Relaxed point defects in KIn5S7 (P21/m)

Each is one defect in a periodic cell, named by the atoms that it adds and removes. Nearby atoms may have rearranged, and its site needn't be the most stable one. Unless it was free, the lattice is the bulk crystal's, which may come from another functional.

In in place of one S atom (In31K6S41, charge +1), loosely relaxed in r2SCAN:
78
Lattice="-9.1435 3.907 0.0348 0 11.7209 0 3.7996 3.907 -17.1979" pbc="T T T"
S 0.671 8.76 -16.65
S 0.682 12.713 -16.655
In -3.912 16.595 -16.657
S 0.711 16.563 -16.655
In -3.948 8.792 -16.62
In -3.936 12.683 -16.585
S -5.344 14.657 -15.678
S -5.324 18.529 -15.667
In -0.876 6.809 -15.571
S -5.353 10.727 -15.634
In -0.912 10.743 -15.53
In -0.872 14.605 -15.515
S -2.354 8.753 -14.66
S -2.348 12.684 -14.616
S -2.314 16.57 -14.606
S 0.491 6.818 -13.382
K -6.101 8.771 -13.28
S 0.481 10.752 -13.343
K -6.05 12.741 -13.285
S 0.52 14.629 -13.272
K -6.019 16.535 -13.286
In -0.775 4.878 -12.318
In -0.69 8.775 -12.289
In -0.528 12.695 -12.005
S -4.465 6.738 -11.46
S -4.487 10.847 -11.399
S -4.287 14.645 -11.308
In -3.075 8.781 -10.848
In -2.805 4.962 -10.437
In -2.848 12.636 -10.422
S 1.759 4.965 -10.103
S 1.701 12.604 -10.124
In 0.405 8.712 -9.746
In -5.85 6.869 -9.297
In -5.638 10.523 -9.108
In -5.623 14.846 -9.131
S -1.248 10.795 -8.873
S -1.198 6.696 -8.847
S -1.256 14.625 -8.769
S -4.027 8.689 -8.453
S -4.426 12.673 -8.352
S -4.173 4.997 -8.297
In 0.405 4.838 -7.912
In 0.376 12.686 -7.917
In 1.034 8.742 -7.115
S -7.093 6.814 -7.013
S -6.876 10.457 -6.788
S -6.91 14.866 -6.84
In -2.427 6.854 -6.591
In -2.391 10.631 -6.615
In -2.425 14.637 -6.518
S -1.001 4.896 -5.733
S -1.001 12.639 -5.747
S -0.971 8.75 -5.567
In -4.922 6.855 -5.294
In -4.832 14.673 -5.186
In -4.754 10.673 -5.138
S -5.833 12.67 -3.98
K 0.683 2.91 -3.925
S -5.826 4.898 -3.902
S -5.844 8.756 -3.86
K 0.752 6.771 -3.803
K 0.736 10.786 -3.829
S -2.983 2.912 -2.581
S -2.931 6.826 -2.591
S -3.005 10.739 -2.605
In -4.399 4.897 -1.74
In -4.408 8.748 -1.725
In -4.449 12.686 -1.724
S -0.007 8.785 -1.562
S 0.002 0.973 -1.536
S 0.03 4.832 -1.524
S -6.02 2.849 -0.601
In -1.427 2.909 -0.568
S -6.011 6.801 -0.571
In -1.384 6.808 -0.617
S -6.034 10.745 -0.559
In -1.414 10.732 -0.598

In in place of one S atom (In31K6S41, charge +3), loosely relaxed in r2SCAN:
78
Lattice="-9.1435 3.907 0.0348 0 11.7209 0 3.7996 3.907 -17.1979" pbc="T T T"
In -3.985 8.794 -16.722
S 0.659 8.753 -16.598
In -3.98 12.708 -16.572
S 0.633 12.731 -16.642
In -3.935 16.608 -16.606
S 0.652 16.625 -16.608
S -5.353 10.702 -15.669
S -5.39 14.682 -15.665
S -5.349 18.578 -15.684
In -0.885 6.814 -15.604
In -0.871 10.799 -15.569
In -0.918 14.627 -15.498
S -2.326 8.786 -14.659
S -2.372 12.674 -14.639
S -2.301 16.624 -14.574
K -6.005 12.696 -13.36
K -6.041 8.783 -13.279
S 0.499 10.733 -13.268
K -5.996 16.621 -13.284
S 0.506 14.611 -13.238
S 0.469 6.883 -13.121
In -1.029 8.918 -12.485
In -0.643 4.804 -12.144
In -0.33 12.662 -11.815
S -4.328 6.869 -11.405
S -4.388 14.611 -11.396
S -4.381 10.73 -11.325
In -2.909 4.882 -10.618
In -2.859 12.689 -10.641
In 1.061 7.612 -10.483
In -2.819 8.777 -10.436
S 1.718 4.95 -10.138
S 1.74 12.634 -10.129
In -5.769 6.821 -9.296
In -5.558 14.779 -9.127
In -5.475 10.621 -9.018
S -1.047 6.928 -8.705
S -1.091 10.609 -8.679
S -1.125 14.641 -8.731
S -4.07 4.96 -8.38
S -4.108 12.713 -8.397
S -4.094 8.679 -8.278
In 0.444 4.858 -7.873
In 0.426 12.668 -7.874
In 0.4 8.813 -7.486
S -7.027 6.822 -7.041
S -7.029 10.779 -6.995
S -7.01 14.611 -7.043
In -2.44 10.748 -6.497
In -2.411 14.632 -6.544
In -2.465 6.803 -6.379
S -0.963 4.886 -5.712
S -0.97 12.678 -5.703
S -1.094 8.775 -5.479
In -5.014 6.819 -5.3
In -4.852 10.761 -5.137
In -4.805 14.642 -5.146
K 0.688 2.927 -3.87
S -5.885 4.867 -3.949
S -5.879 8.784 -3.941
S -5.884 12.71 -3.918
K 0.733 6.81 -3.816
K 0.731 10.762 -3.846
S -3.067 2.934 -2.566
S -3.001 6.838 -2.561
S -3.039 10.753 -2.595
In -4.464 4.908 -1.715
In -4.459 8.789 -1.734
In -4.479 12.678 -1.69
S -0.1 0.98 -1.595
S -0.005 4.866 -1.511
S -0.004 8.799 -1.541
S -6.099 2.946 -0.573
In -1.453 2.932 -0.591
S -6.043 6.78 -0.591
In -1.401 6.849 -0.626
In -1.427 10.725 -0.625
S -6.057 10.771 -0.56

In in place of one S atom (In31K6S41, charge +5), relaxed in r2SCAN:
78
Lattice="-9.1435 3.907 0.0348 0 11.7209 0 3.7996 3.907 -17.1979" pbc="T T T"
S 0.663 8.867 -16.72
S 0.661 16.547 -16.712
In -4.004 8.808 -16.505
In -3.981 12.682 -16.542
In -3.986 16.641 -16.481
S 0.81 12.7 -16.363
S -5.415 10.759 -15.628
S -5.323 14.645 -15.587
S -5.353 18.58 -15.551
In -0.915 6.835 -15.474
In -0.897 10.727 -15.385
In -0.902 14.66 -15.397
S -2.336 8.778 -14.586
S -2.339 12.689 -14.566
S -2.323 16.606 -14.566
S 0.6 6.821 -13.329
S 0.603 14.666 -13.258
K -5.916 8.809 -13.187
S 0.594 10.738 -13.235
K -5.868 12.714 -13.211
K -5.923 16.572 -13.188
In -0.41 8.758 -12.053
In -0.433 4.892 -12.045
In -0.447 12.716 -12.049
S -4.234 6.784 -11.316
S -4.206 10.773 -11.305
S -4.26 14.653 -11.046
In -2.779 8.769 -10.623
In -2.728 12.688 -10.453
In -2.724 4.892 -10.444
S 1.844 8.746 -10.26
S 1.741 4.866 -10.112
S 1.681 12.779 -10.138
In -5.85 6.845 -9.337
In -5.819 10.695 -9.331
In -6.03 14.724 -9.31
S -0.983 6.877 -8.976
S -0.935 10.705 -9.031
S -1.319 14.632 -8.748
S -4.049 8.781 -8.306
S -4.272 5.122 -8.091
In 0.564 8.804 -8.056
S -4.245 12.409 -8.009
In 0.302 4.849 -7.911
In 0.412 12.673 -7.84
In -2.489 10.716 -7.126
In -2.533 6.826 -7.046
S -7.252 6.877 -6.973
S -7.256 10.719 -6.993
S -7.085 14.618 -7.013
In -2.584 14.624 -6.556
S -1.234 4.988 -5.809
S -1.393 8.798 -5.771
S -1.219 12.549 -5.828
In -5.15 6.574 -5.563
In -5.169 11.028 -5.595
In -4.836 14.66 -4.995
In -3.533 8.849 -4.399
K 0.361 2.879 -3.93
S -6.013 4.892 -3.908
K 0.495 6.881 -3.901
K 0.544 10.729 -3.903
S -5.99 12.695 -3.909
S -3.094 2.941 -2.612
S -3.129 7.021 -2.544
S -3.094 10.613 -2.516
In -4.562 4.881 -1.692
In -4.553 12.704 -1.688
S -0.013 0.968 -1.495
S -0.031 4.894 -1.53
S -0.011 8.795 -1.453
In -4.444 8.793 -1.161
In -1.451 2.93 -0.593
S -6.038 2.917 -0.535
In -1.394 6.829 -0.511
S -6.044 6.863 -0.526
S -6.04 10.688 -0.546
In -1.395 10.76 -0.496

In in place of one S atom (In31K6S41, charge -1), loosely relaxed in r2SCAN:
78
Lattice="-9.1435 3.907 0.0348 0 11.7209 0 3.7996 3.907 -17.1979" pbc="T T T"
In -3.963 12.675 -16.662
In -3.84 8.786 -16.631
S 0.752 12.819 -16.634
S 0.681 16.448 -16.573
In -3.887 16.64 -16.598
In 0.557 8.798 -16.483
S -5.349 10.701 -15.658
S -5.367 14.669 -15.709
S -5.295 18.584 -15.653
In -0.86 6.607 -15.387
In -0.846 10.93 -15.42
In -0.91 14.629 -15.449
S -2.221 8.756 -14.723
S -2.363 12.728 -14.557
S -2.358 16.52 -14.498
K -6.013 8.776 -13.293
K -5.968 12.702 -13.291
K -5.998 16.613 -13.318
S 0.542 14.637 -13.18
S 0.559 6.806 -13.092
S 0.556 10.774 -13.067
In -0.332 4.851 -11.782
In -0.319 8.791 -11.773
In -0.329 12.715 -11.759
S -4.283 6.831 -11.481
S -4.288 10.742 -11.488
S -4.304 14.662 -11.476
In -2.844 4.883 -10.611
In -2.846 8.789 -10.636
In -2.858 12.708 -10.632
S 1.743 4.863 -10.11
S 1.739 8.783 -10.118
S 1.746 12.727 -10.099
In -5.73 6.851 -9.299
In -5.74 10.74 -9.313
In -5.743 14.66 -9.311
S -1.133 6.831 -8.683
S -1.116 10.744 -8.687
S -1.129 14.66 -8.664
S -4.16 8.806 -8.456
S -4.18 12.7 -8.462
S -4.177 4.892 -8.447
In 0.432 4.894 -7.8
In 0.437 8.78 -7.808
In 0.429 12.704 -7.808
S -7.051 6.852 -6.993
S -7.037 10.746 -7.008
S -7.04 14.652 -7.008
In -2.477 6.848 -6.523
In -2.475 10.748 -6.538
In -2.466 14.644 -6.505
S -1.03 8.802 -5.67
S -1.026 12.697 -5.656
S -1.053 4.891 -5.646
In -4.982 6.88 -5.314
In -4.955 10.751 -5.271
In -4.978 14.632 -5.327
S -5.858 4.889 -3.982
S -5.938 8.81 -3.976
S -5.928 12.7 -3.986
K 0.679 10.767 -3.89
K 0.635 2.954 -3.802
K 0.631 6.833 -3.846
S -2.944 2.738 -2.697
S -2.958 7.048 -2.745
S -3.05 10.757 -2.614
In -4.299 4.901 -1.898
In -4.501 8.816 -1.725
In -4.502 12.676 -1.73
S 0.011 8.845 -1.563
S 0.011 0.954 -1.508
S -0.263 4.902 -1.479
In -1.47 7.038 -0.674
In -1.51 2.788 -0.573
S -6.156 7.048 -0.575
S -6.053 10.722 -0.577
In -1.458 10.745 -0.568
S -6.063 14.453 -0.529

In in place of one S atom (In31K6S41, charge -3), loosely relaxed in r2SCAN:
78
Lattice="-9.1435 3.907 0.0348 0 11.7209 0 3.7996 3.907 -17.1979" pbc="T T T"
In -3.882 12.678 -16.653
S 0.722 12.809 -16.652
In -3.925 8.805 -16.578
In 0.627 8.804 -16.631
S 0.691 16.496 -16.623
In -3.92 16.623 -16.646
S -5.307 10.778 -15.619
S -5.184 14.648 -15.628
S -5.343 18.551 -15.643
In -0.823 14.649 -15.517
In -0.945 6.854 -15.376
In -0.969 10.681 -15.318
S -2.243 12.724 -14.495
S -2.251 16.569 -14.498
S -2.551 8.744 -14.446
K -5.947 8.802 -13.283
K -5.926 12.715 -13.259
K -5.962 16.589 -13.283
S 0.62 14.65 -13.212
S 0.6 6.847 -13.09
S 0.591 10.736 -13.059
In -0.481 4.866 -12.025
In -0.47 12.727 -11.986
In -0.333 8.779 -11.766
S -4.29 6.823 -11.421
S -4.279 10.766 -11.422
S -4.283 14.659 -11.395
In -2.849 8.793 -10.616
In -2.818 4.889 -10.522
In -2.817 12.711 -10.501
S 1.753 4.875 -10.152
S 1.752 8.786 -10.118
S 1.751 12.714 -10.143
In -5.795 6.848 -9.282
In -5.775 10.713 -9.285
In -5.779 14.687 -9.272
S -1.101 6.826 -8.769
S -1.138 10.763 -8.767
S -1.168 14.647 -8.763
S -4.167 4.905 -8.386
S -4.144 8.796 -8.425
S -4.205 12.693 -8.394
In 0.476 4.867 -7.853
In 0.472 12.706 -7.851
In 0.479 8.803 -7.819
S -7.076 6.848 -6.994
S -7.053 10.74 -6.992
S -7.057 14.656 -6.994
In -2.513 6.829 -6.679
In -2.519 10.751 -6.641
In -2.499 14.648 -6.623
S -1.074 8.8 -5.763
S -1.072 4.885 -5.747
S -1.056 12.692 -5.746
In -4.887 10.746 -5.151
In -4.822 14.609 -5.108
In -4.761 6.898 -5.041
S -5.963 4.884 -4.053
S -5.976 12.686 -3.951
K 0.622 2.919 -3.912
K 0.589 6.872 -3.942
S -5.977 8.817 -3.947
K 0.597 10.741 -3.859
S -3.061 6.995 -2.853
S -3.03 2.763 -2.837
S -3.084 10.757 -2.673
In -4.455 4.877 -1.919
S 0.069 4.931 -1.66
In -4.469 8.793 -1.69
In -4.469 12.702 -1.686
S -0.144 8.762 -1.564
S -0.066 0.988 -1.5
In -1.419 3.022 -0.652
In -1.444 6.783 -0.608
S -6.037 10.74 -0.577
S -6.148 7 -0.503
In -1.528 10.731 -0.542
S -6.192 14.453 -0.535

In in place of one S atom (In31K6S41, charge +2, atomic moments summing to 0.6 μB), loosely relaxed in r2SCAN:
78
Lattice="-9.1435 3.907 0.0348 0 11.7209 0 3.7996 3.907 -17.1979" pbc="T T T"
In -3.962 8.797 -16.688
S 0.668 8.792 -16.638
In -3.94 12.697 -16.577
S 0.656 12.715 -16.649
In -3.933 16.595 -16.635
S 0.682 16.582 -16.646
S -5.35 10.716 -15.655
S -5.362 14.669 -15.663
S -5.323 18.565 -15.674
In -0.845 6.811 -15.592
In -0.855 10.794 -15.557
In -0.881 14.619 -15.519
S -2.317 8.797 -14.646
S -2.337 12.683 -14.616
S -2.306 16.601 -14.595
S 0.477 6.85 -13.304
S 0.515 10.739 -13.261
K -5.98 12.705 -13.29
S 0.525 14.629 -13.256
K -5.968 16.61 -13.257
K -6.013 8.783 -13.241
In -0.941 8.847 -12.478
In -0.782 4.845 -12.318
In -0.416 12.686 -11.9
S -4.305 6.842 -11.375
S -4.358 10.755 -11.309
S -4.316 14.662 -11.348
In -2.842 8.796 -10.476
In -2.845 12.708 -10.527
In -2.789 4.936 -10.437
In 0.864 7.649 -10.308
S 1.774 5.006 -10.088
S 1.712 12.645 -10.129
In -5.782 6.816 -9.282
In -5.605 14.821 -9.15
In -5.512 10.568 -9.009
S -1.189 6.724 -8.778
S -1.195 10.707 -8.727
S -1.183 14.644 -8.724
S -4.24 12.717 -8.372
S -4.14 4.962 -8.291
S -4.064 8.663 -8.281
In 0.39 12.68 -7.886
In 0.448 4.838 -7.838
In 0.497 8.869 -7.613
S -7.054 6.817 -7.016
S -6.992 14.709 -6.989
S -6.998 10.704 -6.917
In -2.464 10.723 -6.507
In -2.442 14.634 -6.507
In -2.473 6.822 -6.427
S -0.998 4.885 -5.699
S -1.001 12.673 -5.707
S -1.038 8.767 -5.6
In -4.996 6.831 -5.274
In -4.91 10.734 -5.197
In -4.886 14.651 -5.215
K 0.68 2.924 -3.88
S -5.884 4.871 -3.925
S -5.886 8.781 -3.9
K 0.707 10.747 -3.871
S -5.875 12.704 -3.922
K 0.713 6.817 -3.838
S -3.018 2.933 -2.566
S -2.973 6.84 -2.589
S -3.005 10.743 -2.6
In -4.434 4.909 -1.742
In -4.429 8.782 -1.745
In -4.443 12.68 -1.726
S -0.051 0.973 -1.58
S 0.013 4.868 -1.513
S -0.016 8.791 -1.549
S -6.053 2.926 -0.556
In -1.424 2.928 -0.594
S -6.039 6.801 -0.567
In -1.405 6.829 -0.615
In -1.419 10.737 -0.615
S -6.04 10.755 -0.559

In in place of one S atom (In31K6S41, charge +4, atomic moments summing to 0.6 μB), loosely relaxed in r2SCAN:
78
Lattice="-9.1435 3.907 0.0348 0 11.7209 0 3.7996 3.907 -17.1979" pbc="T T T"
S 0.663 8.854 -16.67
S 0.655 16.549 -16.671
In -3.995 8.804 -16.504
In -3.968 12.681 -16.537
In -3.978 16.638 -16.482
S 0.812 12.713 -16.317
S -5.418 10.753 -15.645
S -5.325 14.645 -15.582
S -5.351 18.577 -15.551
In -0.914 6.834 -15.449
In -0.917 14.659 -15.351
In -0.913 10.717 -15.344
S -2.358 8.766 -14.58
S -2.359 12.683 -14.568
S -2.346 16.612 -14.57
S 0.555 6.825 -13.273
K -5.976 12.697 -13.257
K -6.016 8.806 -13.24
S 0.559 10.733 -13.197
S 0.547 14.658 -13.186
K -6.019 16.592 -13.227
In -0.374 4.902 -11.898
In -0.387 8.762 -11.932
In -0.371 12.692 -11.879
S -4.269 10.739 -11.452
S -4.295 6.837 -11.435
S -4.295 14.653 -11.333
In -2.835 8.786 -10.655
In -2.83 4.898 -10.625
In -2.828 12.69 -10.618
S 1.811 8.775 -10.24
S 1.712 4.878 -10.121
S 1.724 12.702 -10.118
In -5.821 6.839 -9.373
In -5.789 10.715 -9.388
In -5.819 14.671 -9.286
S -1.01 6.903 -8.852
S -1.006 10.681 -8.891
S -1.189 14.619 -8.755
S -4.164 4.975 -8.374
S -4.139 8.8 -8.397
S -4.169 12.613 -8.363
In 0.55 8.819 -8.024
In 0.316 4.851 -7.901
In 0.397 12.671 -7.85
S -7.148 6.856 -7.002
S -7.166 10.747 -7.002
In -2.565 10.773 -6.971
S -7.082 14.638 -6.992
In -2.556 6.765 -6.913
In -2.564 14.624 -6.619
S -1.184 4.926 -5.768
S -1.205 12.603 -5.783
S -1.443 8.791 -5.675
In -5.103 11.056 -5.576
In -5.104 6.596 -5.535
In -4.941 14.666 -5.168
In -3.561 8.826 -4.27
K 0.429 2.881 -3.917
S -5.977 4.899 -3.902
K 0.521 6.887 -3.909
K 0.543 10.729 -3.906
S -5.969 12.708 -3.897
S -3.075 2.938 -2.59
S -3.099 6.977 -2.471
S -3.084 10.637 -2.478
In -4.544 4.86 -1.671
In -4.544 12.721 -1.67
S -0.007 0.959 -1.488
S -0.01 4.891 -1.521
S -0.007 8.794 -1.443
In -4.438 8.791 -1.119
In -1.456 2.927 -0.598
S -6.036 2.92 -0.533
In -1.379 6.816 -0.495
S -6.035 6.854 -0.519
S -6.034 10.692 -0.54
In -1.394 10.759 -0.478

In in place of one S atom (In31K6S41, charge -2, atomic moments summing to 0.6 μB), relaxed in r2SCAN:
78
Lattice="-9.1435 3.907 0.0348 0 11.7209 0 3.7996 3.907 -17.1979" pbc="T T T"
In -3.907 12.663 -16.667
S 0.717 12.821 -16.655
In -3.901 8.79 -16.609
In 0.621 8.849 -16.562
S 0.698 16.497 -16.629
In -3.893 16.641 -16.629
S -5.383 10.764 -15.675
S -5.239 14.65 -15.666
S -5.339 18.551 -15.657
In -0.867 14.63 -15.5
In -0.902 6.804 -15.385
In -0.961 10.767 -15.313
S -2.511 8.754 -14.52
S -2.331 12.733 -14.532
S -2.273 16.557 -14.531
K -5.958 8.792 -13.3
K -5.941 12.713 -13.277
K -5.976 16.594 -13.303
S 0.583 14.64 -13.2
S 0.585 6.832 -13.074
S 0.57 10.757 -13.031
In -0.397 4.857 -11.906
In -0.372 12.73 -11.835
In -0.32 8.782 -11.748
S -4.294 6.822 -11.438
S -4.286 10.761 -11.446
S -4.292 14.665 -11.424
In -2.822 4.891 -10.552
In -2.852 8.791 -10.641
In -2.831 12.718 -10.556
S 1.746 4.865 -10.122
S 1.749 8.787 -10.099
S 1.744 12.727 -10.108
In -5.767 6.854 -9.276
In -5.761 10.72 -9.294
In -5.761 14.681 -9.288
S -1.109 6.818 -8.728
S -1.116 10.758 -8.726
S -1.161 14.653 -8.704
S -4.172 4.902 -8.405
S -4.142 8.801 -8.441
S -4.196 12.699 -8.422
In 0.456 4.87 -7.818
In 0.456 8.789 -7.811
In 0.445 12.718 -7.819
S -7.058 6.849 -6.973
S -7.046 10.742 -6.992
S -7.05 14.66 -6.996
In -2.508 6.835 -6.62
In -2.511 10.747 -6.603
In -2.493 14.649 -6.548
S -1.072 4.892 -5.696
S -1.063 8.796 -5.73
S -1.055 12.691 -5.701
In -4.956 14.62 -5.271
In -4.867 6.898 -5.153
In -4.938 10.749 -5.223
S -5.915 4.879 -4.008
S -5.975 8.824 -3.955
S -5.949 12.696 -3.966
K 0.641 2.92 -3.885
K 0.605 6.852 -3.898
K 0.626 10.734 -3.882
S -3.027 7.027 -2.857
S -2.967 2.756 -2.785
S -3.068 10.756 -2.664
In -4.315 4.893 -1.96
In -4.485 8.802 -1.717
In -4.478 12.691 -1.714
S -0.063 4.888 -1.595
S -0.08 8.786 -1.561
S -0.011 0.942 -1.526
In -1.467 2.87 -0.666
In -1.476 6.882 -0.636
S -6.141 6.971 -0.561
S -6.044 10.742 -0.595
In -1.515 10.728 -0.558
S -6.123 14.483 -0.562

In in place of one S atom (In31K6S41, charge -4, atomic moments summing to 0.6 μB), relaxed in r2SCAN:
78
Lattice="-9.1435 3.907 0.0348 0 11.7209 0 3.7996 3.907 -17.1979" pbc="T T T"
In -3.873 12.68 -16.658
S 0.702 12.809 -16.656
S 0.703 16.494 -16.668
In -3.897 16.629 -16.656
In -3.917 8.803 -16.553
In 0.608 8.795 -16.641
S -5.276 10.787 -15.6
S -5.134 14.659 -15.614
S -5.331 18.537 -15.636
In -0.825 14.658 -15.53
In -0.931 6.868 -15.347
In -0.947 10.709 -15.323
S -2.225 12.745 -14.467
S -2.227 16.575 -14.465
S -2.539 8.765 -14.428
K -5.924 8.801 -13.286
K -5.906 12.722 -13.262
K -5.945 16.589 -13.279
S 0.643 14.654 -13.191
S 0.631 6.846 -13.028
S 0.622 10.74 -13.016
In -0.496 4.859 -12.036
In -0.483 12.734 -12.006
In -0.315 8.784 -11.743
S -4.28 6.822 -11.408
S -4.275 10.771 -11.41
S -4.272 14.658 -11.379
In -2.84 8.797 -10.624
In -2.793 4.888 -10.518
In -2.789 12.714 -10.498
S 1.763 4.874 -10.136
S 1.762 8.793 -10.093
S 1.755 12.715 -10.13
In -5.802 6.848 -9.269
In -5.779 10.707 -9.271
In -5.783 14.692 -9.257
S -1.097 6.821 -8.785
S -1.128 10.762 -8.787
S -1.158 14.648 -8.787
S -4.151 4.907 -8.383
S -4.128 8.793 -8.421
S -4.185 12.687 -8.39
In 0.466 12.704 -7.853
In 0.473 4.872 -7.849
In 0.477 8.798 -7.804
S -7.091 6.846 -6.99
S -7.056 10.737 -6.989
S -7.073 14.658 -6.99
In -2.56 6.828 -6.71
In -2.558 10.745 -6.681
In -2.549 14.649 -6.67
S -1.096 4.884 -5.769
S -1.099 8.797 -5.773
S -1.083 12.692 -5.773
In -4.841 10.736 -5.085
In -4.782 14.589 -5.051
In -4.741 6.901 -5.013
S -5.983 4.881 -4.067
S -6.015 12.671 -3.956
K 0.598 2.916 -3.919
K 0.558 6.87 -3.948
S -6.006 8.813 -3.946
K 0.577 10.746 -3.872
S -3.081 2.75 -2.919
S -3.089 6.994 -2.902
S -3.129 10.743 -2.724
In -4.446 4.866 -1.948
S 0.067 4.926 -1.657
In -4.488 8.777 -1.696
In -4.487 12.7 -1.703
S -0.151 8.774 -1.566
S -0.04 0.979 -1.494
In -1.435 2.996 -0.629
In -1.445 6.79 -0.595
S -6.05 10.747 -0.601
S -6.19 14.451 -0.554
S -6.156 7.006 -0.516
In -1.539 10.736 -0.538

S in place of one K atom (In30K5S43, charge +1), loosely relaxed in r2SCAN:
78
Lattice="-9.1435 3.907 0.0348 0 11.7209 0 3.7996 3.907 -17.1979" pbc="T T T"
S 0.716 8.795 -16.645
In -3.942 12.69 -16.57
S 0.695 12.684 -16.613
In -3.952 16.642 -16.558
S 0.681 16.6 -16.627
In -3.978 8.814 -16.462
S -5.373 10.756 -15.611
S -5.348 14.656 -15.645
S -5.375 18.577 -15.616
In -0.857 6.809 -15.529
In -0.855 10.749 -15.544
In -0.896 14.649 -15.506
S -2.229 8.78 -14.615
S -2.309 12.674 -14.619
S -2.323 16.604 -14.622
S 0.579 6.851 -13.294
S 0.559 10.725 -13.277
K -5.979 12.664 -13.267
S 0.545 14.625 -13.284
K -5.977 16.642 -13.286
S -5.116 8.786 -12.572
In -0.519 8.767 -12.093
In -0.271 4.902 -12.007
In -0.394 12.664 -12.021
S -4.457 7.127 -11.525
S -4.461 10.447 -11.522
S -4.225 14.653 -11.507
In -2.593 4.69 -10.471
In -2.624 12.924 -10.424
In -2.562 8.794 -10.221
S 1.632 8.797 -10.183
S 1.621 12.686 -10.183
S 1.569 4.885 -10.084
In -5.812 14.635 -9.453
In -5.885 6.873 -9.352
In -5.908 10.738 -9.361
S -1.306 14.64 -8.755
S -1.243 6.864 -8.727
S -1.237 10.714 -8.723
S -4.261 4.964 -8.609
S -4.263 12.619 -8.574
S -4.297 8.803 -8.402
In 0.463 12.672 -7.858
In 0.454 4.899 -7.78
In 0.429 8.789 -7.85
S -7.045 14.647 -7.088
S -7.103 6.82 -7.027
S -7.086 10.769 -7.007
In -2.566 6.865 -6.553
In -2.554 10.716 -6.531
In -2.562 14.635 -6.516
S -1.092 4.878 -5.761
S -1.059 12.696 -5.787
S -1.066 8.79 -5.722
In -4.997 10.749 -5.26
In -5.053 14.649 -5.318
In -4.985 6.828 -5.241
K 0.624 2.92 -3.871
S -5.908 4.868 -3.949
K 0.629 6.84 -3.88
S -5.904 8.79 -3.947
K 0.616 10.747 -3.866
S -5.902 12.708 -3.943
S -2.994 2.932 -2.574
S -3.016 6.848 -2.586
S -2.995 10.755 -2.579
In -4.45 4.88 -1.699
In -4.449 8.802 -1.69
In -4.447 12.701 -1.693
S 0.042 0.973 -1.477
S 0.023 4.891 -1.529
S 0.014 8.791 -1.509
S -6.008 2.91 -0.585
In -1.396 2.936 -0.585
S -6.015 6.818 -0.585
In -1.416 6.831 -0.591
S -6.02 10.701 -0.582
In -1.41 10.755 -0.58

S in place of one K atom (In30K5S43, charge +3), loosely relaxed in r2SCAN:
78
Lattice="-9.1435 3.907 0.0348 0 11.7209 0 3.7996 3.907 -17.1979" pbc="T T T"
S 0.672 16.644 -16.681
S 0.773 8.65 -16.587
In -3.772 8.672 -16.568
S 0.677 12.659 -16.578
In -3.746 12.942 -16.606
In -3.946 16.669 -16.512
S -5.338 14.676 -15.591
S -5.338 18.607 -15.593
In -0.816 6.772 -15.433
In -0.891 10.763 -15.441
In -0.863 14.617 -15.407
S -5.162 10.527 -15.104
S -2.365 12.675 -14.568
S -2.314 16.574 -14.608
S -2.209 8.732 -14.502
S -5.079 9.513 -13.35
S 0.551 10.779 -13.257
S 0.601 14.664 -13.271
K -5.95 16.732 -13.252
S 0.604 6.791 -13.226
K -6.051 12.807 -13.233
In -0.378 8.768 -12.08
In -0.34 4.853 -11.902
In -0.305 12.733 -11.928
S -4.28 10.572 -11.813
S -4.238 6.914 -11.466
S -4.261 14.687 -11.504
In -2.848 4.962 -10.65
In -2.627 13.045 -10.455
In -2.758 8.679 -10.351
S 1.612 8.779 -10.209
S 1.67 12.681 -10.177
S 1.624 4.835 -10.137
In -5.785 6.807 -9.363
In -5.792 14.645 -9.392
In -6.006 10.715 -9.332
S -1.28 6.923 -8.813
S -1.234 10.679 -8.804
S -4.308 12.553 -8.653
S -1.276 14.579 -8.744
S -4.235 4.868 -8.484
S -4.37 8.876 -8.464
In 0.422 4.851 -7.853
In 0.396 12.665 -7.866
In 0.351 8.805 -7.843
S -7.095 14.622 -7.09
S -7.119 6.808 -7.05
S -7.166 10.762 -7.01
In -2.606 6.84 -6.592
In -2.597 10.704 -6.603
In -2.6 14.606 -6.545
S -1.132 4.874 -5.832
S -1.118 12.65 -5.775
S -1.143 8.776 -5.733
In -5.074 6.827 -5.325
In -5.053 10.73 -5.298
In -5.097 14.619 -5.329
S -5.921 4.87 -3.951
K 0.581 2.922 -3.895
S -5.893 8.773 -3.897
S -5.953 12.671 -3.916
K 0.539 6.777 -3.836
K 0.552 10.757 -3.841
S -3.024 2.95 -2.68
S -2.911 10.736 -2.562
S -2.946 6.796 -2.523
In -4.396 12.682 -1.819
In -4.461 4.872 -1.729
In -4.366 8.785 -1.734
S 0.041 8.764 -1.458
S 0.005 1.07 -1.37
S 0.027 4.742 -1.306
In -1.594 2.888 -0.607
S -5.921 10.679 -0.565
S -5.991 2.957 -0.531
S -5.98 6.737 -0.471
In -1.423 6.826 -0.498
In -1.383 10.739 -0.531
